Relaxed surfaces of CsBa6Ru4HfO18 (R3m)

Miller indices refer to the conventional cell with roughly a = 5.8 Å, c = 49.2 Å. A slab's termination, or an adsorbate's site, needn't be the most stable one. Unless it was free, the lattice is the bulk crystal's, which may come from another functional.

A (1 0 -1 10) slab (24 Ba, 4 Cs, 4 Hf, 72 O and 16 Ru atoms, net moment 1 μB), relaxed in r2SCAN+rVV10 with the first 83 atoms held:
120
Lattice="5.8024 0 0 0 23.3913 0 0 0 35.2462" pbc="T T F"
O 1.534 20.209 13.271
O 4.269 20.209 13.271
O 1.394 3.751 13.382
O 4.409 3.751 13.382
Ru 0 2.557 13.453
Ru 2.901 18.753 13.636
O 1.474 17.449 13.791
O 4.329 17.449 13.791
O 1.355 0.98 13.95
O 4.448 0.98 13.95
Hf 0 15.954 14.103
O 1.456 14.573 14.316
O 4.346 14.573 14.316
Ru 2.901 13.081 14.649
O 1.537 11.834 14.804
O 4.266 11.834 14.804
Ba 2.901 22.156 14.945
O 0 22.112 15.126
O 2.901 5.619 15.202
Ba 0 5.395 15.338
Ru 0 0.705 15.351
O 2.901 19.221 15.515
Ba 0 19.254 15.517
O 0 2.659 15.588
Ba 2.901 2.782 15.618
Cs 0 9.598 15.822
O 0 16.374 16.078
Ba 2.901 16.222 16.224
O 2.901 13.52 16.451
Ba 0 13.573 16.539
O 1.368 0.412 16.777
O 4.435 0.412 16.777
O 1.508 7.346 16.888
O 4.295 7.346 16.888
Ru 2.901 6.152 16.959
Ru 0 22.348 17.142
O 1.427 21.044 17.297
O 4.375 21.044 17.297
O 1.547 4.575 17.456
O 4.256 4.575 17.456
Hf 2.901 19.549 17.609
O 1.445 18.168 17.822
O 4.358 18.168 17.822
Ru 0 16.675 18.155
O 1.364 15.429 18.31
O 4.438 15.429 18.31
Ba 0 2.36 18.451
O 2.901 2.315 18.631
O 0 9.213 18.708
Ba 2.901 8.99 18.844
Ru 2.901 4.3 18.857
O 0 22.816 19.021
Ba 2.901 22.849 19.023
O 2.901 6.254 19.094
Ba 0 6.377 19.124
Cs 2.901 13.193 19.327
O 2.901 19.969 19.584
Ba 0 19.816 19.73
O 0 17.114 19.957
Ba 2.901 17.168 20.044
O 1.534 4.007 20.282
O 4.269 4.007 20.282
O 1.394 10.941 20.394
O 4.409 10.941 20.394
Ru 0 9.746 20.465
Ru 2.901 2.551 20.647
O 1.474 1.247 20.803
O 4.329 1.247 20.803
O 1.355 8.17 20.962
O 4.448 8.17 20.962
Hf 0 23.144 21.115
O 1.456 21.762 21.328
O 4.346 21.762 21.328
Ru 2.901 20.27 21.661
O 1.537 19.024 21.816
O 4.266 19.024 21.816
Ba 2.901 5.954 21.957
O 0 5.91 22.137
Ru 0 7.894 22.363
O 2.901 3.02 22.527
Ba 0 3.052 22.529
O 0 9.848 22.6
Ba 2.901 9.972 22.63
O 2.901 21.769 8.149
Ba 0 21.706 8.554
Cs 0 2.223 8.97
O 1.509 0.128 9.801
O 4.293 0.128 9.801
Ru 2.901 22.247 9.917
O 1.464 20.796 10.441
O 4.338 20.796 10.441
O 2.901 18.542 11.625
Ba 0 18.763 11.635
O 0 2.066 11.664
Ru 2.901 20.485 11.805
Ba 2.901 1.641 11.878
O 2.901 22.468 12.046
Ba 0 22.541 12.209
Cs 2.901 5.867 12.51
O 0 0.195 23.092
Ba 2.901 23.384 23.165
O 2.901 20.752 23.427
Ba 0 20.637 23.584
O 1.413 7.56 23.78
O 4.39 7.56 23.78
Ru 0 6.159 24.187
O 1.422 4.798 24.297
O 4.381 4.798 24.297
Hf 2.901 3.331 24.649
O 1.439 1.953 24.85
O 4.363 1.953 24.85
Ru 0 0.469 25.151
O 1.365 22.618 25.291
O 4.437 22.618 25.291
Ba 2.901 6.539 25.804
O 0 6.405 26.054
Ba 0 3.628 26.52
O 2.901 3.882 26.574
Ba 2.901 0.572 26.823
O 0 0.999 26.974

A (01-12) slab (24 Ba, 4 Cs, 4 Hf, 72 O and 16 Ru atoms, net moment 0.9 μB), relaxed in r2SCAN+rVV10 with the first 85 atoms held:
120
Lattice="5.8024 0 0 0 16.67 0 0 0 38.722" pbc="T T F"
Ba 0 3.597 12.648
O 2.901 3.802 12.698
Ba 2.901 13.147 12.901
O 0 13.383 13.015
O 1.537 1.414 13.109
O 4.266 1.414 13.109
Ru 0 7.143 13.378
O 1.355 10.922 13.356
O 4.448 10.922 13.356
Ru 0 9.595 13.882
Ru 2.901 2.218 14.074
O 1.368 8.237 14.406
O 4.435 8.237 14.406
Ru 0 12.192 14.414
O 0 5.815 14.789
Ba 2.901 5.832 14.817
O 1.456 3.305 15.15
O 4.346 3.305 15.15
O 2.901 0.939 15.418
O 1.394 12.898 15.38
O 4.409 12.898 15.38
Ba 0 0.895 15.51
O 0 10.452 15.654
Ba 2.901 10.493 15.774
Hf 0 4.231 16.197
Cs 2.901 15.013 16.698
Ba 0 7.882 16.949
O 2.901 7.706 17.01
O 1.474 5.301 17.285
O 4.329 5.301 17.285
Ba 2.901 2.591 17.568
O 0 2.797 17.618
Ba 0 12.141 17.82
O 2.901 12.377 17.934
O 1.364 0.408 18.029
O 4.438 0.408 18.029
Ru 2.901 6.137 18.298
O 1.547 9.916 18.275
O 4.256 9.916 18.275
Ru 2.901 8.589 18.801
Ru 0 1.212 18.993
O 1.534 7.231 19.325
O 4.269 7.231 19.325
Ru 2.901 11.186 19.333
Ba 0 4.826 19.737
O 2.901 4.809 19.708
O 1.445 2.299 20.069
O 4.358 2.299 20.069
O 1.508 11.892 20.299
O 4.295 11.892 20.299
O 0 16.603 20.337
Ba 2.901 16.559 20.43
O 2.901 9.446 20.573
Ba 0 9.487 20.693
Hf 2.901 3.225 21.116
Cs 0 14.007 21.617
O 0 6.7 21.929
Ba 2.901 6.876 21.869
O 1.427 4.296 22.204
O 4.375 4.296 22.204
Ba 0 1.585 22.487
O 2.901 1.791 22.537
Ba 2.901 11.135 22.74
O 0 11.371 22.854
O 1.537 16.072 22.948
O 4.266 16.072 22.948
Ru 0 5.131 23.217
O 1.355 8.91 23.195
O 4.448 8.91 23.195
Ru 0 7.583 23.721
Ru 2.901 0.206 23.913
O 1.368 6.226 24.245
O 4.435 6.226 24.245
Ru 0 10.181 24.252
O 0 3.803 24.628
Ba 2.901 3.82 24.656
O 1.456 1.293 24.988
O 4.346 1.293 24.988
O 1.394 10.887 25.219
O 4.409 10.887 25.219
Ba 0 15.553 25.349
O 2.901 15.597 25.257
O 0 8.44 25.492
Ba 2.901 8.481 25.613
Hf 0 2.219 26.035
O 1.361 2.759 8.219
O 4.441 2.759 8.219
Ru 0 3.291 9.189
Ba 2.901 2.059 10.261
O 1.412 4.304 10.344
O 4.391 4.304 10.344
O 0 1.904 10.42
Hf 2.901 5.173 11.362
Cs 0 16.193 11.801
O 0 8.693 12.125
Ba 2.901 8.808 12.289
O 1.505 6.351 12.403
O 4.298 6.351 12.403
Cs 2.901 12.757 26.606
Ba 0 5.855 26.755
O 2.901 5.583 26.897
O 1.444 3.189 27.151
O 4.358 3.189 27.151
O 0 0.598 27.323
Ba 2.901 0.831 27.305
Ba 0 10.017 27.688
O 2.901 10.252 27.732
Ru 2.901 4.063 28.238
O 1.564 7.766 28.15
O 4.239 7.766 28.15
Ru 2.901 6.414 28.699
Ru 2.901 9.122 29.226
O 2.901 2.56 29.347
O 1.486 5.129 29.256
O 4.316 5.129 29.256
Ba 0 2.98 29.415
O 1.421 9.789 30.023
O 4.381 9.789 30.023
O 2.901 7.395 30.353
Ba 0 7.521 30.376

A (12-32) slab (36 Ba, 6 Cs, 6 Hf, 108 O and 24 Ru atoms, net moment 5.2 μB), relaxed in r2SCAN+rVV10 with the first 90 atoms held:
180
Lattice="15.3468 0 0 6.5729 16.3815 0 0 0 30.4853" pbc="T T F"
O 7.735 7.05 12.446
Cs 18.63 16.313 12.454
Hf 15.343 10.613 12.647
O 4.312 4.602 12.735
Ba 12.057 4.531 12.812
O 7.601 13.99 12.832
O 2.762 2.241 12.89
Ba 15.34 14.009 12.908
O 10.349 2.235 12.965
O 6.027 11.702 13.043
O 13.691 11.702 13.051
O 18.115 6.99 13.228
O 4.365 9.299 13.162
Ba 12.055 9.275 13.179
Ru 8.768 3.094 13.336
O 10.316 6.982 13.336
Ru 8.768 5.737 13.541
Ru 12.052 12.954 13.462
O 7.232 4.523 13.743
Ru 8.766 8.233 13.734
O 10.507 13.909 13.838
O 13.195 2.157 13.947
Ba 5.479 2.414 13.918
O 14.76 4.513 13.868
O 16.442 11.631 14
Ba 8.763 11.842 14.011
O 18.05 13.9 13.95
O 7.147 9.227 14.122
O 14.785 9.225 14.153
Ba 5.479 6.749 14.255
O 13.214 6.903 14.339
Cs 8.762 16.166 14.347
Hf 5.475 10.465 14.54
O 9.791 4.455 14.627
Ba 2.189 4.384 14.705
O 13.081 13.842 14.724
O 8.241 2.093 14.783
Ba 20.819 13.861 14.801
O 15.828 2.087 14.857
O 11.506 11.555 14.936
O 19.171 11.554 14.943
O 8.248 6.843 15.121
Ba 17.534 9.128 15.072
O 9.845 9.151 15.055
Ru 14.248 2.946 15.228
O 15.796 6.834 15.229
Ru 14.247 5.59 15.434
Ru 17.531 12.806 15.355
O 12.712 4.375 15.636
Ru 14.246 8.085 15.626
O 15.987 13.761 15.73
O 3.328 2.01 15.839
Ba 10.959 2.267 15.81
O 4.893 4.366 15.761
O 8.183 13.753 15.843
O 6.574 11.484 15.893
Ba 14.243 11.695 15.904
O 4.918 9.077 16.045
O 12.627 9.08 16.015
Ba 10.959 6.601 16.148
O 3.347 6.756 16.231
Cs 14.242 16.018 16.24
Hf 10.955 10.318 16.433
O 15.271 4.307 16.52
Ba 7.669 4.236 16.598
O 18.561 13.695 16.617
O 13.721 1.946 16.676
Ba 10.952 13.714 16.694
O 5.961 1.94 16.75
O 9.304 11.407 16.836
O 16.986 11.408 16.829
O 15.324 9.004 16.948
O 13.727 6.695 17.013
Ba 7.667 8.981 16.965
Ru 4.381 2.799 17.121
O 5.928 6.687 17.121
Ru 7.664 12.659 17.248
Ru 4.38 5.442 17.326
O 2.845 4.228 17.528
Ru 4.379 7.938 17.519
O 6.119 13.614 17.623
O 8.807 1.863 17.732
Ba 1.092 2.119 17.703
O 10.373 4.218 17.654
O 13.663 13.605 17.736
O 12.054 11.337 17.786
Ba 19.722 11.547 17.796
O 10.398 8.93 17.938
O 18.106 8.932 17.908
Ba 16.438 6.454 18.041
O 13.87 4.895 8.262
O 12.078 2.539 8.473
O 13.845 9.868 8.696
O 12.177 7.362 8.754
Ba 16.438 4.681 9.189
O 14.801 2.527 9.338
Ru 13.248 3.413 9.495
O 14.669 7.325 9.589
Ba 16.391 9.332 9.564
Ru 13.193 5.96 9.695
O 10.605 12.382 9.679
Ru 13.151 8.629 9.857
O 11.601 4.863 9.99
O 7.174 14.076 10.145
O 2.187 2.424 10.208
O 3.806 4.765 10.17
Ba 13.158 11.933 10.248
Ba 10.225 2.714 10.327
O 11.472 9.602 10.331
Cs 6.399 0.241 10.487
O 17.562 7.167 10.491
Ba 10.178 7.061 10.649
O 19.112 9.676 10.567
Hf 9.97 10.928 10.805
O 14.29 4.772 10.853
Ba 9.661 14.238 11.041
O 12.651 2.497 11.084
O 4.959 2.361 11.192
Ba 6.406 4.685 11.172
O 8.129 11.731 11.159
O 12.669 7.147 11.286
O 14.193 9.547 11.294
O 15.867 12.044 11.262
Ru 3.302 3.195 11.408
O 4.897 7.111 11.428
Ba 6.478 9.38 11.467
Ru 6.612 13.128 11.549
Ru 3.305 5.948 11.623
O 17.161 4.665 11.818
Ru 18.632 8.347 11.78
O 20.298 13.872 11.831
O 9.245 4.625 11.877
O 7.76 2.225 11.993
Ba 15.328 2.509 12.012
O 12.614 14.029 11.97
O 9.26 9.336 12.133
O 16.95 9.393 12.187
Ba 18.579 11.823 12.175
O 10.933 11.713 12.283
Ba 15.301 6.874 12.388
O 8.785 6.617 18.14
Cs 19.557 15.87 18.208
Hf 16.538 10.251 18.274
O 5.446 4.136 18.39
Ba 12.793 4.143 18.366
O 3.769 1.651 18.5
O 11.484 1.821 18.529
O 7.046 11.223 18.572
O 8.69 13.548 18.582
Ba 12.931 8.818 18.746
O 14.722 11.094 18.733
O 5.509 8.817 18.827
Ba 16.405 13.562 18.794
O 3.819 6.556 18.865
O 11.43 6.526 19.038
Ru 9.896 2.603 19.076
Ru 13.247 12.512 19.137
Ba 6.769 2.016 19.34
Ru 9.836 5.355 19.275
O 8.325 4.091 19.377
Ru 9.846 7.762 19.512
O 17.554 11.304 19.551
O 11.624 13.261 19.641
Ba 6.65 6.346 19.708
Ba 9.844 11.231 19.71
O 8.135 8.796 19.834
O 18.969 13.546 19.805
Hf 6.648 10.119 20.122
O 10.846 4.002 20.172
Cs 10.257 15.526 20.166
O 9.178 1.536 20.331
O 14.296 13.261 20.366
Ba 6.506 13.429 20.376
O 10.882 8.897 20.494
O 4.832 11.065 20.476
O 9.216 6.409 20.788
Ru 18.819 12.24 21.11
O 7.644 11.411 21.184
O 17.427 11.989 22.042
O 19.978 13.067 22.17

A (1 0 -1 10) slab (24 Ba, 4 Cs, 4 Hf, 72 O and 16 Ru atoms, net moment 0.6 μB), relaxed in r2SCAN+rVV10 with the first 83 atoms held:
120
Lattice="5.8024 0 0 0 23.3913 0 0 0 35.2462" pbc="T T F"
O 1.534 20.209 13.271
O 4.269 20.209 13.271
O 1.394 3.751 13.382
O 4.409 3.751 13.382
Ru 0 2.557 13.453
Ru 2.901 18.753 13.636
O 1.474 17.449 13.791
O 4.329 17.449 13.791
O 1.355 0.98 13.95
O 4.448 0.98 13.95
Hf 0 15.954 14.103
O 1.456 14.573 14.316
O 4.346 14.573 14.316
Ru 2.901 13.081 14.649
O 1.537 11.834 14.804
O 4.266 11.834 14.804
Ba 2.901 22.156 14.945
O 0 22.112 15.126
O 2.901 5.619 15.202
Ba 0 5.395 15.338
Ru 0 0.705 15.351
O 2.901 19.221 15.515
Ba 0 19.254 15.517
O 0 2.659 15.588
Ba 2.901 2.782 15.618
Cs 0 9.598 15.822
O 0 16.374 16.078
Ba 2.901 16.222 16.224
O 2.901 13.52 16.451
Ba 0 13.573 16.539
O 1.368 0.412 16.777
O 4.435 0.412 16.777
O 1.508 7.346 16.888
O 4.295 7.346 16.888
Ru 2.901 6.152 16.959
Ru 0 22.348 17.142
O 1.427 21.044 17.297
O 4.375 21.044 17.297
O 1.547 4.575 17.456
O 4.256 4.575 17.456
Hf 2.901 19.549 17.609
O 1.445 18.168 17.822
O 4.358 18.168 17.822
Ru 0 16.675 18.155
O 1.364 15.429 18.31
O 4.438 15.429 18.31
Ba 0 2.36 18.451
O 2.901 2.315 18.631
O 0 9.213 18.708
Ba 2.901 8.99 18.844
Ru 2.901 4.3 18.857
O 0 22.816 19.021
Ba 2.901 22.849 19.023
O 2.901 6.254 19.094
Ba 0 6.377 19.124
Cs 2.901 13.193 19.327
O 2.901 19.969 19.584
Ba 0 19.816 19.73
O 0 17.114 19.957
Ba 2.901 17.168 20.044
O 1.534 4.007 20.282
O 4.269 4.007 20.282
O 1.394 10.941 20.394
O 4.409 10.941 20.394
Ru 0 9.746 20.465
Ru 2.901 2.551 20.647
O 1.474 1.247 20.803
O 4.329 1.247 20.803
O 1.355 8.17 20.962
O 4.448 8.17 20.962
Hf 0 23.144 21.115
O 1.456 21.762 21.328
O 4.346 21.762 21.328
Ru 2.901 20.27 21.661
O 1.537 19.024 21.816
O 4.266 19.024 21.816
Ba 2.901 5.954 21.957
O 0 5.91 22.137
Ru 0 7.894 22.363
O 2.901 3.02 22.527
Ba 0 3.052 22.529
O 0 9.848 22.6
Ba 2.901 9.972 22.63
O 2.901 21.975 8.223
Ba 0 22.128 8.52
O 1.509 0.201 9.982
O 4.293 0.201 9.982
Ru 2.901 22.379 9.998
O 1.491 20.834 10.475
O 4.312 20.834 10.475
O 2.901 18.558 11.64
Ba 0 18.826 11.562
O 0 1.997 11.729
Ba 2.901 1.984 11.719
Ru 2.901 20.528 11.806
O 2.901 22.464 12.127
Ba 0 22.68 12.184
Cs 0 16.887 22.678
O 0 0.092 23.143
Ba 2.901 0.06 23.166
O 2.901 20.7 23.485
Ba 0 20.83 23.502
O 1.403 7.574 23.802
O 4.399 7.574 23.802
Ru 0 6.164 24.205
O 1.441 4.781 24.361
O 4.362 4.781 24.361
Hf 2.901 3.354 24.602
O 1.43 1.908 24.805
O 4.372 1.908 24.805
Ru 0 0.486 25.197
O 1.371 22.604 25.417
O 4.432 22.604 25.417
Ba 2.901 6.62 25.738
O 0 6.402 26.09
Cs 2.901 20.457 26.2
Ba 0 3.705 26.486
O 2.901 3.611 26.617
Ba 2.901 0.915 26.873
O 0 1.064 26.998
